Relaxed structures: Fm-3m AgBr(110) on Fd-3m Ge(110)

1 cell of AgBr(110) on 1 of Ge(110), with [1-10] along [1-10]; the film is strained by −1.4% and −1.4% in the plane and +2.1% along its normal. The learned potential PET-MAD placed the film on the substrate, for up to three pairs of terminations. DFT then relaxed up to 6 Å on each side of the interface, with the rest of the substrate held and the rest of the film rigid, and the same atoms of each slab alone.

The interface (11 Ag, 11 Br, 22 Ge and 2 H atoms), relaxed in r2SCAN+rVV10:
46
Lattice="4.0008 0 0 0 5.658 0 0 0 57.6" pbc="T T F"
H 0.011 1.942 6.595
H 2.002 5.136 6.591
Ge 0.004 2.852 7.836
Ge 2.004 4.229 7.836
Ge 2.004 0.001 9.808
Ge 0.004 1.418 9.808
Ge 0.002 2.829 11.81
Ge 2.003 4.246 11.81
Ge 2 0 13.811
Ge 0 1.415 13.811
Ge 0 2.829 15.811
Ge 2 4.244 15.811
Ge 2 0 17.812
Ge 0 1.415 17.812
Ge 0 2.829 19.812
Ge 2 4.244 19.812
Ge 2 0 21.812
Ge 0 1.415 21.812
Ge 0 2.822 23.826
Ge 2 4.237 23.808
Ge 2 0.03 25.789
Ge 0 1.429 25.85
Ge 1.999 4.029 27.57
Ge 4 2.687 27.967
Br 2 5.249 29.809
Ag 0.006 1.782 30.284
Ag 0 4.348 31.611
Br 2.007 2.217 32.242
Br 0.01 5.102 34.2
Ag 0.009 2.258 34.293
Br 2.011 2.243 36.289
Ag 2.011 5.072 36.289
Ag 0.01 2.243 38.36
Br 0.01 5.072 38.36
Br 2.011 2.243 40.432
Ag 2.011 5.072 40.432
Ag 0.01 2.243 42.503
Br 0.01 5.072 42.503
Br 2.011 2.243 44.575
Ag 2.011 5.072 44.575
Ag 0.005 2.254 46.577
Br 0.017 5.083 46.697
Br 2.006 2.257 48.637
Ag 2.025 5.085 48.949
Ag 0.005 2.26 50.543
Br 0.022 5.09 50.945

The strained slab of Fm-3m AgBr(110) alone (11 Ag and 11 Br atoms), relaxed in r2SCAN+rVV10:
22
Lattice="4.0008 0 0 0 5.658 0 0 0 35.84" pbc="T T F"
Br 0.06 4.727 7.054
Ag 2.063 0.26 8.33
Ag 0.058 4.228 9.617
Br 2.045 2.22 10.001
Ag 0.029 2.198 12.09
Br 0.018 5.066 12.117
Br 2.014 2.211 14.155
Ag 2.014 5.04 14.155
Ag 0.013 2.211 16.227
Br 0.013 5.04 16.227
Br 2.014 2.211 18.298
Ag 2.014 5.04 18.298
Ag 0.013 2.211 20.37
Br 0.013 5.04 20.37
Br 2.014 2.211 22.441
Ag 2.014 5.04 22.441
Ag 0.008 2.222 24.444
Br 0.02 5.052 24.563
Br 2.009 2.225 26.503
Ag 2.028 5.053 26.816
Ag 0.008 2.228 28.409
Br 0.025 5.059 28.811
